Relaxed structures from a DFT study of XeF2 adsorbed on bare monoclinic ZrO2(-111)

They can include metastable forms and reference structures, such as a clean host or a free molecule. Learned potentials proposed many of the starting structures, and made any amorphous part.

A slab (F2O72XeZr36), relaxed in r2SCAN+rVV10 with the first 36 atoms held:
111
Lattice="11.9703 0 0 -4.9808 11.1149 0 0 0 30" pbc="T T F"
O 8.003 3.232 5
O 2.352 6.937 5
O -3.298 10.642 5
O 10.682 0.442 5.446
O 5.032 4.147 5.446
O -0.619 7.852 5.446
O 4.436 0.532 5.537
O -1.214 4.237 5.537
O 5.106 7.942 5.537
O 8.232 0.659 5.926
Zr 9.528 2.347 5.899
O 2.582 4.364 5.926
Zr 3.877 6.052 5.899
O -3.069 8.069 5.926
Zr -1.773 9.757 5.899
O 1.8 2.027 6.142
O 8.12 5.732 6.142
O 2.47 9.437 6.142
Zr 3.832 2.599 6.155
Zr -1.819 6.304 6.155
Zr 4.501 10.009 6.155
Zr 6.307 0.128 6.431
Zr 0.589 0.353 6.428
Zr 0.657 3.833 6.431
Zr 6.909 4.058 6.428
Zr 6.976 7.538 6.431
Zr 1.258 7.763 6.428
O 5.876 2.143 6.948
O 0.226 5.848 6.948
O 6.546 9.553 6.948
O -0.562 2.257 7.149
O 5.758 5.962 7.149
O 0.108 9.667 7.149
O 8.593 3.098 7.498
O 2.943 6.803 7.498
O -2.708 10.508 7.498
O 3.771 2.944 8.139
O -1.879 6.651 8.137
O 4.445 10.36 8.139
O 6.69 0.216 8.514
O 1.043 3.916 8.511
O 7.361 7.625 8.511
O 0.243 0.3 8.738
O 6.559 4.005 8.733
O 0.909 7.714 8.739
Zr 5.542 2.069 9.049
Zr -0.108 5.773 9.046
Zr 6.212 9.478 9.049
O 4.254 0.469 9.229
O -1.396 4.174 9.214
O 4.923 7.881 9.213
Zr -0.277 2.285 9.29
Zr 6.04 5.991 9.288
Zr 0.39 9.703 9.311
Zr 8.618 3.606 9.517
Zr 2.965 7.313 9.514
Zr -2.681 11.011 9.524
O 9.739 1.719 9.597
O 4.084 5.426 9.592
O -1.569 9.127 9.592
Zr 8.449 0.125 9.756
Zr 2.797 3.831 9.755
Zr -2.855 7.532 9.752
O 1.782 1.882 10.078
O 8.095 5.589 10.066
O 2.45 9.303 10.067
O 7.297 1.978 10.298
O 1.644 5.688 10.293
O -4.002 9.39 10.302
O 4.572 2.96 10.662
O -1.083 6.657 10.659
O 5.238 10.355 10.668
O -0.264 2.77 11.315
O 6.052 6.474 11.315
O 0.39 10.149 11.345
O 8.899 3.634 11.66
O 3.241 7.345 11.656
O -2.385 11.036 11.69
O 2.455 3.762 11.846
O -3.203 7.442 11.844
O 8.112 0.044 11.855
Zr 1.426 1.833 12.379
Zr 7.685 2.057 12.378
Zr 7.748 5.536 12.382
Zr 2.028 5.767 12.376
Zr 2.096 9.237 12.368
Zr -3.61 9.455 12.383
Zr 4.505 3.313 12.643
Zr -1.147 6.987 12.641
O 0.227 0.149 12.681
O 6.547 3.857 12.69
O 0.895 7.557 12.729
Zr 5.181 10.699 12.651
O 5.751 1.522 12.873
Zr -1.191 3.541 12.909
O 0.1 5.217 12.855
Zr 5.13 7.25 12.908
O 6.431 8.931 12.872
Zr -0.528 10.99 12.974
O 9.547 1.651 13.279
O 3.303 1.794 13.335
O 3.898 5.366 13.275
O -1.75 8.995 13.282
O -2.346 5.449 13.368
O 3.985 9.153 13.361
O 0.333 2.659 13.81
O 6.656 6.37 13.81
O 1.052 10.074 13.821
F -1.101 10.97 15.176
Xe -0.42 9.387 16.347
F 0.123 7.946 17.581

A slab (F2O72XeZr36), relaxed in r2SCAN+rVV10 with the first 36 atoms held:
111
Lattice="11.9703 0 0 -4.9808 11.1149 0 0 0 30" pbc="T T F"
O 8.003 3.232 5
O 2.352 6.937 5
O -3.298 10.642 5
O 10.682 0.442 5.446
O 5.032 4.147 5.446
O -0.619 7.852 5.446
O 4.436 0.532 5.537
O -1.214 4.237 5.537
O 5.106 7.942 5.537
O 8.232 0.659 5.926
Zr 9.528 2.347 5.899
O 2.582 4.364 5.926
Zr 3.877 6.052 5.899
O -3.069 8.069 5.926
Zr -1.773 9.757 5.899
O 1.8 2.027 6.142
O 8.12 5.732 6.142
O 2.47 9.437 6.142
Zr 3.832 2.599 6.155
Zr -1.819 6.304 6.155
Zr 4.501 10.009 6.155
Zr 6.307 0.128 6.431
Zr 0.589 0.353 6.428
Zr 0.657 3.833 6.431
Zr 6.909 4.058 6.428
Zr 6.976 7.538 6.431
Zr 1.258 7.763 6.428
O 5.876 2.143 6.948
O 0.226 5.848 6.948
O 6.546 9.553 6.948
O -0.562 2.257 7.149
O 5.758 5.962 7.149
O 0.108 9.667 7.149
O 8.593 3.098 7.498
O 2.943 6.803 7.498
O -2.708 10.508 7.498
O 3.773 2.957 8.143
O -1.875 6.657 8.139
O 4.446 10.37 8.137
O 6.69 0.219 8.511
O 1.047 3.918 8.513
O 7.364 7.623 8.509
O 0.243 0.305 8.739
O 6.561 4.009 8.739
O 0.909 7.71 8.739
Zr -0.105 5.769 9.048
Zr 6.21 9.478 9.048
Zr 5.533 2.074 9.062
O 4.247 0.47 9.204
O -1.4 4.178 9.2
O 4.92 7.885 9.196
Zr -0.277 2.296 9.287
Zr 6.042 5.995 9.29
Zr 0.391 9.701 9.285
Zr 8.617 3.609 9.519
Zr 2.968 7.319 9.512
Zr -2.684 11.013 9.515
O 9.743 1.723 9.606
O 4.09 5.431 9.607
O -1.564 9.127 9.599
Zr 8.447 0.129 9.754
Zr 2.818 3.826 9.779
Zr -2.851 7.531 9.756
O 1.775 1.892 10.084
O 8.097 5.596 10.074
O 2.447 9.31 10.059
O 7.301 1.981 10.297
O 1.649 5.677 10.296
O -4.009 9.381 10.295
O 4.565 2.939 10.683
O -1.085 6.64 10.674
O 5.231 10.35 10.669
O -0.256 2.814 11.315
O 6.061 6.509 11.309
O 0.411 10.199 11.306
O 3.243 7.372 11.641
O -2.407 11.037 11.645
O 8.905 3.641 11.662
O 8.112 0.055 11.858
O 2.484 3.76 11.895
O -3.189 7.459 11.86
Zr 1.434 1.828 12.352
Zr 7.683 2.069 12.376
Zr 7.746 5.549 12.38
Zr 2.027 5.791 12.365
Zr 2.101 9.257 12.37
Zr -3.624 9.47 12.374
O 0.216 0.17 12.656
Zr 4.52 3.289 12.725
O 6.539 3.87 12.651
Zr -1.145 7.003 12.655
O 0.883 7.585 12.658
Zr 5.175 10.711 12.651
O 5.749 1.527 12.864
Zr -1.182 3.551 12.919
O 0.113 5.246 12.921
Zr 5.12 7.261 12.906
O 6.426 8.953 12.897
Zr -0.524 10.949 12.901
O 9.558 1.665 13.276
O 3.865 5.443 13.291
O -1.755 9.07 13.277
O 3.278 1.7 13.355
O -2.343 5.453 13.362
O 3.974 9.165 13.364
O 0.363 2.668 13.815
O 6.648 6.372 13.804
O 1.003 10.075 13.804
F 4.624 3.384 15.013
Xe 2.754 3.547 15.937
F 1.05 3.742 16.885

A slab (F2O72XeZr36), relaxed in r2SCAN+rVV10 with the first 36 atoms held:
111
Lattice="11.9703 0 0 -4.9808 11.1149 0 0 0 30" pbc="T T F"
O 8.003 3.232 5
O 2.352 6.937 5
O -3.298 10.642 5
O 10.682 0.442 5.446
O 5.032 4.147 5.446
O -0.619 7.852 5.446
O 4.436 0.532 5.537
O -1.214 4.237 5.537
O 5.106 7.942 5.537
O 8.232 0.659 5.926
Zr 9.528 2.347 5.899
O 2.582 4.364 5.926
Zr 3.877 6.052 5.899
O -3.069 8.069 5.926
Zr -1.773 9.757 5.899
O 1.8 2.027 6.142
O 8.12 5.732 6.142
O 2.47 9.437 6.142
Zr 3.832 2.599 6.155
Zr -1.819 6.304 6.155
Zr 4.501 10.009 6.155
Zr 6.307 0.128 6.431
Zr 0.589 0.353 6.428
Zr 0.657 3.833 6.431
Zr 6.909 4.058 6.428
Zr 6.976 7.538 6.431
Zr 1.258 7.763 6.428
O 5.876 2.143 6.948
O 0.226 5.848 6.948
O 6.546 9.553 6.948
O -0.562 2.257 7.149
O 5.758 5.962 7.149
O 0.108 9.667 7.149
O 8.593 3.098 7.498
O 2.943 6.803 7.498
O -2.708 10.508 7.498
O 3.778 2.956 8.138
O -1.873 6.665 8.136
O 4.444 10.373 8.143
O 6.699 0.216 8.514
O 1.044 3.921 8.508
O 7.36 7.626 8.51
O 0.241 0.305 8.739
O 6.561 4.005 8.738
O 0.912 7.715 8.738
Zr 5.547 2.064 9.049
Zr -0.11 5.773 9.048
Zr 6.2 9.486 9.062
O 4.251 0.474 9.196
O -1.403 4.18 9.189
O 4.916 7.88 9.196
Zr -0.278 2.292 9.289
Zr 6.043 5.996 9.28
Zr 0.394 9.705 9.289
Zr 8.618 3.611 9.517
Zr 2.965 7.315 9.515
Zr -2.682 11.021 9.516
O 9.743 1.725 9.618
O 4.09 5.426 9.606
O -1.558 9.132 9.607
Zr 8.465 0.118 9.781
Zr 2.8 3.832 9.754
Zr -2.853 7.537 9.751
O 1.779 1.895 10.069
O 8.097 5.601 10.064
O 2.446 9.304 10.079
O 7.3 1.974 10.303
O 1.642 5.681 10.294
O -4 9.389 10.289
O 4.565 2.938 10.671
O -1.09 6.642 10.67
O 5.227 10.333 10.691
O -0.245 2.839 11.301
O 6.075 6.518 11.299
O 0.418 10.225 11.309
O 3.244 7.34 11.645
O 8.894 3.665 11.653
O -2.385 11.056 11.653
O 8.124 0.054 11.895
O 2.468 3.762 11.858
O -3.19 7.466 11.854
Zr 1.431 1.848 12.366
Zr 7.681 2.083 12.375
Zr 7.753 5.557 12.378
Zr 2.026 5.772 12.372
Zr 2.1 9.253 12.377
Zr -3.623 9.483 12.359
O 0.216 0.178 12.577
O 0.884 7.584 12.649
Zr 4.507 3.301 12.651
O 6.535 3.885 12.663
Zr -1.145 7.013 12.65
Zr 5.175 10.729 12.73
O 5.757 1.545 12.896
Zr -1.189 3.56 12.904
O 0.109 5.255 12.91
Zr 5.118 7.252 12.88
O 6.441 8.952 12.934
Zr -0.519 10.969 12.906
O 9.548 1.712 13.262
O 3.901 5.381 13.272
O -1.76 9.079 13.278
O 3.305 1.755 13.363
O -2.347 5.469 13.365
O 3.968 9.116 13.363
O 0.331 2.657 13.798
O 6.645 6.382 13.81
O 1.002 10.073 13.809
F 5.571 10.802 14.978
Xe 5.878 9.141 16.183
F 6.168 7.637 17.409

A slab (F2O72XeZr36), relaxed in r2SCAN+rVV10 with the first 36 atoms held:
111
Lattice="11.9703 0 0 -4.9808 11.1149 0 0 0 30" pbc="T T F"
O 8.003 3.232 5
O 2.352 6.937 5
O -3.298 10.642 5
O 10.682 0.442 5.446
O 5.032 4.147 5.446
O -0.619 7.852 5.446
O 4.436 0.532 5.537
O -1.214 4.237 5.537
O 5.106 7.942 5.537
O 8.232 0.659 5.926
Zr 9.528 2.347 5.899
O 2.582 4.364 5.926
Zr 3.877 6.052 5.899
O -3.069 8.069 5.926
Zr -1.773 9.757 5.899
O 1.8 2.027 6.142
O 8.12 5.732 6.142
O 2.47 9.437 6.142
Zr 3.832 2.599 6.155
Zr -1.819 6.304 6.155
Zr 4.501 10.009 6.155
Zr 6.307 0.128 6.431
Zr 0.589 0.353 6.428
Zr 0.657 3.833 6.431
Zr 6.909 4.058 6.428
Zr 6.976 7.538 6.431
Zr 1.258 7.763 6.428
O 5.876 2.143 6.948
O 0.226 5.848 6.948
O 6.546 9.553 6.948
O -0.562 2.257 7.149
O 5.758 5.962 7.149
O 0.108 9.667 7.149
O 8.593 3.098 7.498
O 2.943 6.803 7.498
O -2.708 10.508 7.498
O 3.766 2.968 8.139
O -1.871 6.657 8.137
O 4.441 10.377 8.138
O 6.695 0.21 8.519
O 1.054 3.916 8.517
O 7.366 7.626 8.504
O 0.253 0.316 8.74
O 6.561 4.015 8.739
O 0.924 7.714 8.737
Zr 6.205 9.485 9.041
Zr 5.531 2.084 9.101
Zr -0.097 5.758 9.053
O 4.244 0.462 9.19
O -1.401 4.187 9.198
O 4.913 7.888 9.178
Zr -0.28 2.318 9.314
Zr 6.044 6.001 9.293
Zr 0.392 9.707 9.277
Zr 8.601 3.594 9.509
Zr 2.969 7.31 9.503
Zr -2.687 11.014 9.505
O 9.743 1.722 9.572
O 4.096 5.437 9.629
O -1.57 9.131 9.579
Zr -2.848 7.538 9.745
Zr 8.442 0.16 9.78
Zr 2.849 3.804 9.809
O 1.766 1.896 10.122
O 8.103 5.603 10.074
O 2.456 9.313 10.08
O 7.311 1.984 10.315
O 1.652 5.67 10.316
O -4.012 9.384 10.294
O 4.516 2.881 10.674
O -1.052 6.672 10.672
O 5.242 10.349 10.667
O -0.278 2.822 11.331
O 6.085 6.58 11.283
O 0.4 10.171 11.295
O 8.937 3.646 11.595
O 3.211 7.383 11.628
O -2.405 11.022 11.617
O 8.1 0.061 11.899
O -3.175 7.469 11.85
O 2.481 3.767 11.967
Zr 1.439 1.831 12.338
Zr 7.772 5.509 12.325
Zr 2.142 9.248 12.31
O 6.457 3.931 12.401
Zr 2.027 5.775 12.384
Zr -3.583 9.456 12.372
Zr 7.723 2.116 12.495
Zr 5.225 10.668 12.645
Zr -1.134 7.034 12.652
O 0.271 0.154 12.763
O 0.9 7.604 12.779
O 5.808 1.501 12.861
Zr 4.505 3.339 12.92
O 0.131 5.217 12.928
Zr 5.085 7.246 12.874
O 6.497 8.908 12.937
Zr -0.545 10.987 12.864
O 9.788 1.513 13.046
Zr -1.321 3.55 12.954
O 3.272 1.641 13.301
O -2.316 5.513 13.289
O 3.898 5.504 13.257
O -1.706 9.075 13.254
O 3.995 9.122 13.328
O 0.296 2.688 13.825
O 6.652 6.357 13.782
O 1.018 10.103 13.791
F 8.498 3.294 14.056
F 4.857 3.383 14.804
Xe 7.228 4.906 16.947

A slab (F2O72XeZr36), relaxed in r2SCAN+rVV10 with the first 36 atoms held:
111
Lattice="11.9703 0 0 -4.9808 11.1149 0 0 0 30" pbc="T T F"
O 8.003 3.232 5
O 2.352 6.937 5
O -3.298 10.642 5
O 10.682 0.442 5.446
O 5.032 4.147 5.446
O -0.619 7.852 5.446
O 4.436 0.532 5.537
O -1.214 4.237 5.537
O 5.106 7.942 5.537
O 8.232 0.659 5.926
Zr 9.528 2.347 5.899
O 2.582 4.364 5.926
Zr 3.877 6.052 5.899
O -3.069 8.069 5.926
Zr -1.773 9.757 5.899
O 1.8 2.027 6.142
O 8.12 5.732 6.142
O 2.47 9.437 6.142
Zr 3.832 2.599 6.155
Zr -1.819 6.304 6.155
Zr 4.501 10.009 6.155
Zr 6.307 0.128 6.431
Zr 0.589 0.353 6.428
Zr 0.657 3.833 6.431
Zr 6.909 4.058 6.428
Zr 6.976 7.538 6.431
Zr 1.258 7.763 6.428
O 5.876 2.143 6.948
O 0.226 5.848 6.948
O 6.546 9.553 6.948
O -0.562 2.257 7.149
O 5.758 5.962 7.149
O 0.108 9.667 7.149
O 8.593 3.098 7.498
O 2.943 6.803 7.498
O -2.708 10.508 7.498
O 3.761 2.94 8.147
O -1.902 6.626 8.141
O 4.438 10.313 8.138
O 6.686 0.215 8.503
O 1.044 3.911 8.525
O 7.346 7.605 8.503
O 0.26 0.311 8.748
O 6.565 4.004 8.701
O 0.899 7.698 8.747
Zr 5.542 2.055 9.032
Zr -0.109 5.768 9.051
Zr 6.211 9.471 9.057
O 4.252 0.462 9.224
O -1.401 4.176 9.227
Zr -0.272 2.291 9.298
Zr 5.998 5.957 9.261
Zr 0.389 9.687 9.285
O 4.963 7.849 9.372
Zr 8.61 3.615 9.51
O 4.047 5.416 9.502
Zr -2.681 11.008 9.526
O 9.738 1.732 9.563
Zr 2.957 7.304 9.555
O -1.583 9.115 9.578
Zr 8.454 0.132 9.733
Zr 2.804 3.829 9.813
Zr -2.867 7.523 9.758
O 2.451 9.309 10.033
O 1.811 1.902 10.127
O 7.984 5.62 10.151
O 7.313 2 10.269
O 1.644 5.677 10.299
O -4.02 9.362 10.3
O 4.595 2.954 10.641
O 5.263 10.413 10.636
O -1.129 6.631 10.657
O -0.24 2.744 11.331
O 0.38 10.125 11.298
O 5.823 5.789 11.44
O 8.941 3.606 11.628
O 3.182 7.41 11.708
O -2.438 10.998 11.65
O 8.118 0.036 11.81
O -3.228 7.418 11.864
O 2.56 3.815 12.001
O 4.733 5.4 12.323
Zr 1.459 1.819 12.411
Zr 7.755 2.035 12.367
Zr 1.938 5.836 12.406
Zr 2.092 9.251 12.358
Zr -3.666 9.441 12.39
Zr 7.789 5.466 12.463
O 5.771 1.422 12.648
Zr 4.66 3.141 12.624
Zr -1.196 6.992 12.646
O 0.786 7.603 12.606
Zr 5.173 10.7 12.634
O 0.243 0.13 12.764
O 0.062 5.234 12.803
O 6.34 8.887 12.783
Zr -1.173 3.517 12.925
Zr -0.555 10.88 12.898
O 6.702 3.711 12.975
O 9.594 1.635 13.268
O 3.355 1.661 13.344
O -1.798 9.037 13.276
O -2.325 5.395 13.409
Zr 5.029 7.355 13.416
O 3.922 9.291 13.392
O 0.372 2.678 13.823
O 6.791 6.449 13.779
O 0.98 10.063 13.804
F 3.082 6.108 14.055
F 4.871 7.58 15.304
Xe 4.718 3.868 15.879
